Relaxed structures: P63/mmc Ru(10-11) on C2/m CuAl(10-1)

6 cells of Ru(10-11) on 2 of CuAl(10-1), with [1-210] along [010]; the film is strained by +0.7% and +0.3% in the plane and −0.2% along its normal. The learned potential PET-MAD placed the film on the substrate, for up to three pairs of terminations. DFT then relaxed up to 6 Å on each side of the interface, with the rest of the substrate held and the rest of the film rigid, and the same atoms of each slab alone.

The interface (Al40Cu40Ru72), relaxed in r2SCAN+rVV10:
152
Lattice="8.1243 0 0 0 9.7954 0 0 0 38.4" pbc="T T F"
Cu 2.03 6.043 6.944
Cu 6.092 6.043 6.944
Al 2.03 8.544 7.454
Al 6.092 8.544 7.454
Al -0.001 4.831 7.637
Al 4.062 4.831 7.637
Cu 0 7.257 7.748
Cu 4.062 7.257 7.748
Cu 0 9.779 7.997
Cu 4.062 9.779 7.997
Cu 0 2.511 8.232
Cu 4.063 2.511 8.232
Al 2.032 1.268 8.597
Al 6.094 1.268 8.597
Cu 2.03 3.859 8.818
Cu 6.092 3.859 8.818
Al 2.03 6.321 9.297
Al 6.093 6.321 9.297
Al 4.061 8.22 9.959
Al 8.123 8.22 9.959
Cu -0.001 1.043 10.243
Cu 4.061 1.043 10.243
Al 0 3.772 10.413
Al 4.062 3.772 10.413
Cu 2.03 2.398 11.089
Cu 6.092 2.398 11.089
Al 2.032 0.008 11.213
Al 6.094 0.008 11.213
Cu 2.029 4.889 11.299
Cu 6.091 4.889 11.299
Cu 2.031 7.441 11.466
Cu 6.093 7.441 11.466
Al 0 6.117 12.055
Al 4.062 6.117 12.055
Cu 0 8.748 12.365
Cu 4.062 8.748 12.365
Al 0 1.545 12.577
Al 4.062 1.545 12.577
Al 2.031 3.388 13.338
Al 6.093 3.388 13.338
Cu 2.031 5.981 13.55
Cu 6.093 5.981 13.55
Al 2.031 8.611 13.86
Al 6.093 8.611 13.86
Cu 0.015 0.02 14.64
Al 4.046 4.949 14.632
Al 0.013 4.951 14.631
Cu 0.014 7.327 14.578
Cu 4.052 7.326 14.58
Cu 4.036 0.019 14.665
Cu 4.051 2.556 14.786
Cu 8.123 2.561 14.776
Al 6.074 1.198 15.366
Al 2.023 1.203 15.484
Cu 2.028 3.899 15.715
Cu 6.081 3.956 15.654
Al 6.102 6.566 15.943
Al 2.028 6.51 16.021
Al 3.992 8.339 16.845
Al 0.083 8.355 16.842
Cu 8.098 1.086 16.867
Cu 4.02 1.088 16.956
Al 8.118 3.738 17.172
Al 4.028 3.767 17.209
Cu 6.061 2.419 17.599
Cu 2.005 2.363 17.853
Cu 6.063 5.026 17.872
Cu 2.053 4.986 17.985
Al 6.069 0.03 18.122
Cu 6.125 7.417 18.173
Cu 2.058 7.464 18.356
Al 2.155 0.047 18.856
Al 4.055 6.081 19.044
Al 0.015 6.19 19.001
Al 7.96 1.416 19.241
Al 4.148 1.832 19.31
Cu 4.333 8.62 19.262
Cu 7.985 8.636 19.301
Al 6.266 3.588 19.728
Al 0.969 3.717 19.717
Ru 6.276 0.215 20.916
Ru 2.325 5.23 21.037
Ru 0.958 0.231 21.142
Ru 3.56 0.246 21.161
Ru 4.988 5.187 21.163
Ru 7.65 5.18 21.177
Ru 6.326 7.44 21.29
Ru 2.302 2.501 21.384
Ru 0.927 7.417 21.361
Ru 3.612 7.438 21.392
Ru 4.963 2.513 21.506
Ru 7.689 2.484 21.453
Ru 7.667 8.934 23.047
Ru 6.333 4.027 23.131
Ru 0.93 4.053 23.06
Ru 3.604 4.063 23.054
Ru 2.261 8.917 23.102
Ru 4.978 8.933 23.07
Ru 0.924 1.411 23.426
Ru 6.33 1.363 23.382
Ru 2.262 6.33 23.407
Ru 4.972 6.357 23.406
Ru 7.691 6.364 23.419
Ru 3.615 1.408 23.457
Ru 2.265 2.888 25.148
Ru 7.677 2.899 25.141
Ru 0.907 7.792 25.137
Ru 3.62 7.784 25.137
Ru 6.327 7.781 25.136
Ru 4.989 2.898 25.151
Ru 2.263 0.26 25.485
Ru 4.976 0.261 25.467
Ru 7.683 0.257 25.462
Ru 0.912 5.161 25.456
Ru 3.623 5.157 25.457
Ru 6.329 5.161 25.477
Ru 0.913 1.761 27.163
Ru 3.621 1.761 27.163
Ru 6.329 1.761 27.163
Ru 2.267 6.659 27.163
Ru 4.975 6.659 27.163
Ru 7.683 6.659 27.163
Ru 2.267 4.019 27.5
Ru 4.975 4.019 27.5
Ru 7.683 4.019 27.5
Ru 0.913 8.917 27.5
Ru 3.621 8.917 27.5
Ru 6.329 8.917 27.5
Ru 2.267 0.615 29.243
Ru 4.975 0.615 29.243
Ru 7.683 0.615 29.243
Ru 0.913 5.513 29.243
Ru 3.621 5.513 29.243
Ru 6.329 5.513 29.243
Ru 0.911 2.869 29.55
Ru 3.619 2.869 29.55
Ru 6.328 2.869 29.55
Ru 2.265 7.766 29.55
Ru 4.973 7.766 29.55
Ru 7.682 7.766 29.55
Ru 2.267 4.438 31.209
Ru 4.975 4.438 31.209
Ru 7.684 4.438 31.209
Ru 0.913 9.335 31.209
Ru 3.621 9.335 31.209
Ru 6.33 9.335 31.209
Ru 2.266 1.766 31.496
Ru 4.974 1.766 31.496
Ru 7.682 1.766 31.496
Ru 0.912 6.664 31.496
Ru 3.62 6.664 31.496
Ru 6.328 6.664 31.496

The strained slab of P63/mmc Ru(10-11) alone (Ru72), relaxed in r2SCAN+rVV10:
72
Lattice="8.1243 0 0 0 9.7954 0 0 0 24" pbc="T T F"
Ru 0.896 0.311 6.827
Ru 3.604 0.311 6.827
Ru 6.312 0.311 6.827
Ru 2.25 5.209 6.827
Ru 4.958 5.209 6.827
Ru 7.667 5.209 6.827
Ru 2.251 2.533 7.113
Ru 4.959 2.533 7.113
Ru 7.667 2.533 7.113
Ru 0.896 7.43 7.113
Ru 3.605 7.43 7.113
Ru 6.313 7.43 7.113
Ru 0.896 4.075 8.761
Ru 3.604 4.075 8.761
Ru 6.313 4.075 8.761
Ru 2.25 8.973 8.761
Ru 4.959 8.973 8.761
Ru 7.667 8.973 8.761
Ru 0.896 1.433 9.066
Ru 3.604 1.433 9.066
Ru 6.313 1.433 9.066
Ru 2.251 6.331 9.066
Ru 4.959 6.331 9.066
Ru 7.667 6.331 9.066
Ru 2.251 2.914 10.821
Ru 4.959 2.914 10.821
Ru 7.667 2.914 10.821
Ru 0.896 7.811 10.821
Ru 3.604 7.812 10.821
Ru 6.313 7.811 10.821
Ru 2.25 0.279 11.152
Ru 4.959 0.279 11.152
Ru 7.667 0.279 11.152
Ru 0.896 5.177 11.152
Ru 3.604 5.177 11.152
Ru 6.313 5.177 11.152
Ru 0.896 1.783 12.84
Ru 3.605 1.783 12.84
Ru 6.313 1.783 12.84
Ru 2.251 6.681 12.84
Ru 4.959 6.681 12.84
Ru 7.667 6.681 12.84
Ru 2.25 4.042 13.178
Ru 4.959 4.042 13.178
Ru 7.667 4.042 13.178
Ru 0.896 8.939 13.178
Ru 3.604 8.939 13.178
Ru 6.313 8.939 13.178
Ru 2.251 0.637 14.92
Ru 4.959 0.637 14.92
Ru 7.667 0.637 14.92
Ru 0.896 5.535 14.92
Ru 3.605 5.535 14.92
Ru 6.313 5.535 14.92
Ru 0.895 2.891 15.228
Ru 3.603 2.891 15.228
Ru 6.311 2.891 15.228
Ru 2.249 7.788 15.228
Ru 4.957 7.788 15.228
Ru 7.665 7.788 15.228
Ru 2.251 4.46 16.887
Ru 4.959 4.46 16.887
Ru 7.667 4.46 16.887
Ru 0.897 9.358 16.887
Ru 3.605 9.358 16.887
Ru 6.313 9.358 16.887
Ru 2.25 1.789 17.174
Ru 4.958 1.789 17.174
Ru 7.666 1.789 17.174
Ru 0.896 6.686 17.174
Ru 3.604 6.686 17.174
Ru 6.312 6.686 17.174

The interface (Al40Cu40Ru72), relaxed in r2SCAN+rVV10:
152
Lattice="8.1243 0 0 0 9.7954 0 0 0 38.4" pbc="T T F"
Al 4.061 8.262 6.999
Al 8.123 8.262 6.999
Cu 4.061 1.041 7.252
Cu 8.123 1.041 7.252
Al 0 3.603 7.758
Al 4.062 3.603 7.758
Al 2.03 9.745 8.017
Al 6.093 9.745 8.017
Cu 2.031 2.34 8.126
Cu 6.093 2.34 8.126
Cu 2.031 4.844 8.338
Cu 6.093 4.844 8.338
Cu 2.03 7.388 8.331
Cu 6.092 7.388 8.331
Al 0 6.134 8.937
Al 4.062 6.134 8.937
Cu 4.061 8.735 9.409
Cu 8.123 8.735 9.409
Al 0 1.433 9.639
Al 4.062 1.433 9.639
Al 2.031 3.332 10.337
Al 6.093 3.332 10.337
Cu 2.03 5.993 10.547
Cu 6.093 5.993 10.547
Al 2.03 8.627 10.839
Al 6.093 8.627 10.839
Cu 4.061 7.27 11.512
Cu 8.123 7.27 11.512
Al 0.001 4.902 11.581
Al 4.063 4.902 11.581
Cu 4.06 9.794 11.688
Cu 8.122 9.794 11.688
Cu -0.001 2.54 11.826
Cu 4.062 2.54 11.826
Al 2.031 1.212 12.435
Al 6.093 1.212 12.435
Cu 2.031 3.843 12.746
Cu 6.093 3.843 12.746
Al 2.031 6.436 12.957
Al 6.093 6.436 12.957
Al 0 8.278 13.718
Al 4.062 8.278 13.718
Cu 0 1.076 13.93
Cu 4.062 1.076 13.93
Al 0 3.706 14.24
Al 4.062 3.706 14.24
Cu 2.047 2.366 14.819
Cu 6.077 2.366 14.819
Cu 2.011 4.942 14.979
Cu 6.114 4.942 14.979
Al 2.022 0.022 15.066
Al 6.103 0.021 15.066
Cu 2.03 7.449 15.21
Cu 6.095 7.449 15.21
Al 4.063 6.106 15.722
Al 0.001 6.116 15.887
Cu 4.063 8.876 16.118
Cu 0.001 8.766 16.185
Al 0 1.53 16.35
Al 4.063 1.553 16.454
Al 2.006 3.395 16.927
Al 6.12 3.394 16.928
Cu 1.991 5.955 17.301
Cu 6.136 5.954 17.301
Al 2.056 8.72 17.807
Al 6.071 8.722 17.806
Cu 4.064 7.35 17.955
Cu 0.002 2.771 18.338
Al 4.064 4.843 18.277
Cu 0 7.441 18.377
Cu 0.002 0.061 18.504
Cu 4.064 2.488 18.715
Cu 4.064 0.015 18.908
Cu 1.984 4.037 19.145
Cu 6.144 4.038 19.145
Al 0.002 5.261 19.162
Al 1.796 1.449 19.346
Al 6.332 1.449 19.346
Al 2.5 6.528 19.594
Al 5.63 6.528 19.594
Ru 0.003 3.058 20.958
Ru 1.272 8.023 21.016
Ru 4.065 8.009 20.968
Ru 6.858 8.023 21.016
Ru 0.003 0.472 21.241
Ru 2.791 3 21.16
Ru 5.339 3 21.161
Ru 4.065 5.294 21.267
Ru 2.747 0.383 21.363
Ru 5.383 0.383 21.363
Ru 1.347 5.27 21.384
Ru 6.783 5.27 21.384
Ru 1.346 1.939 23.008
Ru 6.784 1.939 23.007
Ru 0.003 6.843 22.997
Ru 2.716 6.837 22.961
Ru 5.414 6.837 22.961
Ru 4.065 1.887 23.093
Ru 1.357 9.133 23.341
Ru 6.774 9.133 23.341
Ru 0.003 4.21 23.374
Ru 2.715 4.22 23.384
Ru 5.415 4.221 23.384
Ru 4.065 9.081 23.387
Ru 0.003 0.773 25.082
Ru 2.708 0.775 25.091
Ru 5.423 0.775 25.091
Ru 1.353 5.691 25.075
Ru 4.065 5.687 25.078
Ru 6.777 5.691 25.076
Ru 1.358 3.052 25.401
Ru 4.065 3.052 25.429
Ru 6.773 3.052 25.401
Ru 2.704 7.946 25.387
Ru 5.427 7.947 25.387
Ru 0.003 7.952 25.408
Ru 0.004 4.55 27.103
Ru 2.712 4.55 27.103
Ru 5.42 4.55 27.103
Ru 1.358 9.448 27.103
Ru 4.066 9.448 27.103
Ru 6.774 9.448 27.103
Ru 0.004 1.911 27.441
Ru 2.712 1.911 27.441
Ru 5.42 1.911 27.441
Ru 1.358 6.809 27.441
Ru 4.066 6.809 27.441
Ru 6.774 6.809 27.441
Ru 1.358 3.404 29.183
Ru 4.066 3.404 29.183
Ru 6.774 3.404 29.183
Ru 0.004 8.302 29.183
Ru 2.712 8.302 29.183
Ru 5.42 8.302 29.183
Ru 1.356 0.76 29.491
Ru 4.064 0.76 29.491
Ru 6.772 0.76 29.491
Ru 0.002 5.658 29.491
Ru 2.71 5.658 29.491
Ru 5.418 5.658 29.491
Ru 0.004 2.329 31.15
Ru 2.712 2.329 31.15
Ru 5.42 2.329 31.15
Ru 1.358 7.227 31.15
Ru 4.066 7.227 31.15
Ru 6.774 7.227 31.15
Ru 1.357 4.556 31.436
Ru 4.065 4.556 31.436
Ru 6.773 4.556 31.436
Ru 0.003 9.453 31.436
Ru 2.711 9.453 31.436
Ru 5.419 9.453 31.436

The interface (Al40Cu40Ru72), relaxed in r2SCAN+rVV10:
152
Lattice="8.1243 0 0 0 9.7954 0 0 0 38.4" pbc="T T F"
Al 2.026 6.399 6.872
Al 6.089 6.399 6.872
Al 4.061 8.195 7.357
Al 8.123 8.195 7.357
Cu 4.061 1.003 7.707
Cu 8.123 1.003 7.707
Al 4.061 3.604 8.119
Al 8.123 3.604 8.119
Al 2.03 9.722 8.454
Al 6.092 9.722 8.454
Cu 2.03 2.321 8.601
Cu 6.092 2.321 8.601
Cu 2.029 4.835 8.75
Cu 6.091 4.835 8.75
Cu 2.029 7.428 9.077
Cu 6.091 7.428 9.077
Al -0.001 6.081 9.493
Al 4.061 6.081 9.493
Cu 4.061 8.745 9.849
Cu 8.123 8.745 9.849
Al 4.06 1.45 10.087
Al 8.123 1.45 10.087
Al 2.031 3.339 10.802
Al 6.093 3.339 10.802
Cu 2.031 5.925 11.082
Cu 6.093 5.925 11.082
Al 2.031 8.65 11.345
Al 6.093 8.65 11.345
Cu 4.061 7.272 11.986
Cu 8.123 7.272 11.986
Al 0.001 4.898 12.128
Al 4.063 4.898 12.128
Cu 4.061 0.006 12.165
Cu 8.123 0.006 12.165
Cu 0 2.539 12.249
Cu 4.062 2.539 12.249
Al 2.031 1.212 12.932
Al 6.093 1.212 12.932
Cu 2.031 3.843 13.242
Cu 6.093 3.843 13.242
Al 2.031 6.436 13.453
Al 6.093 6.436 13.453
Al 0 8.278 14.215
Al 4.062 8.278 14.215
Cu 0 1.076 14.426
Cu 4.062 1.076 14.426
Al 0.004 3.687 14.748
Al 4.059 3.687 14.748
Cu 2.031 2.361 15.339
Cu 6.094 2.36 15.396
Cu 6.094 4.949 15.45
Al 6.093 9.765 15.413
Cu 2.031 4.912 15.473
Cu 2.032 7.416 15.549
Cu 6.091 7.451 15.6
Al 2.031 9.787 15.623
Al 4.078 6.127 16.3
Al 8.109 6.132 16.301
Al 4.166 1.438 16.921
Al 8.021 1.436 16.921
Al 6.092 3.577 17.441
Cu 0.707 8.441 17.359
Cu 3.372 8.439 17.352
Al 2.032 3.511 17.469
Cu 2.032 6.193 17.681
Cu 6.094 6.117 17.766
Al 6.099 8.666 17.809
Al 2.032 0.865 18.432
Al 6.094 1.156 19.104
Cu 0.36 2.611 19.244
Cu 3.705 2.612 19.244
Al 4.392 5.055 19.211
Al 7.797 5.054 19.21
Cu 0.008 9.784 19.216
Cu 4.057 9.784 19.216
Cu 4.688 7.482 19.449
Cu 7.506 7.481 19.448
Cu 2.032 4.685 19.464
Al 2.035 7.825 19.587
Cu 6.095 3.35 19.733
Ru 2.033 1.273 21.121
Ru 6.096 6.107 21.164
Ru 4.761 1.295 21.291
Ru 7.43 1.295 21.291
Ru 0.729 6.131 21.26
Ru 3.337 6.131 21.26
Ru 6.096 8.804 21.443
Ru 0.67 8.796 21.523
Ru 3.397 8.796 21.523
Ru 4.683 3.904 21.634
Ru 7.508 3.903 21.634
Ru 2.034 3.839 21.683
Ru 2.034 7.31 23.236
Ru 4.757 7.279 23.18
Ru 7.434 7.279 23.18
Ru 0.68 2.337 23.269
Ru 3.386 2.337 23.269
Ru 6.095 2.358 23.261
Ru 2.033 0.111 23.494
Ru 4.756 0.084 23.537
Ru 7.435 0.084 23.537
Ru 6.096 5.013 23.544
Ru 0.689 5.005 23.581
Ru 3.378 5.005 23.581
Ru 2.033 3.533 25.296
Ru 4.743 3.531 25.296
Ru 7.448 3.531 25.296
Ru 0.684 8.427 25.272
Ru 3.383 8.427 25.272
Ru 6.095 8.425 25.284
Ru 0.68 1.249 25.622
Ru 3.386 1.249 25.622
Ru 6.096 1.251 25.616
Ru 2.033 6.166 25.623
Ru 4.745 6.165 25.611
Ru 7.446 6.166 25.611
Ru 0.679 4.657 27.309
Ru 3.387 4.657 27.309
Ru 6.096 4.657 27.309
Ru 2.033 9.555 27.309
Ru 4.742 9.555 27.309
Ru 7.45 9.555 27.309
Ru 2.033 2.399 27.646
Ru 4.741 2.399 27.646
Ru 7.449 2.399 27.646
Ru 0.679 7.297 27.646
Ru 3.387 7.297 27.646
Ru 6.095 7.297 27.646
Ru 0.679 0.905 29.389
Ru 3.387 0.905 29.389
Ru 6.096 0.905 29.389
Ru 2.033 5.803 29.389
Ru 4.741 5.803 29.389
Ru 7.45 5.803 29.389
Ru 0.678 3.55 29.697
Ru 3.386 3.55 29.697
Ru 6.094 3.55 29.697
Ru 2.032 8.447 29.697
Ru 4.74 8.447 29.697
Ru 7.448 8.447 29.697
Ru 2.034 1.98 31.356
Ru 4.742 1.98 31.356
Ru 7.45 1.98 31.356
Ru 0.679 6.878 31.356
Ru 3.388 6.878 31.356
Ru 6.096 6.878 31.356
Ru 2.033 4.652 31.642
Ru 4.741 4.652 31.642
Ru 7.449 4.652 31.642
Ru 0.678 9.55 31.642
Ru 3.386 9.55 31.642
Ru 6.095 9.55 31.642
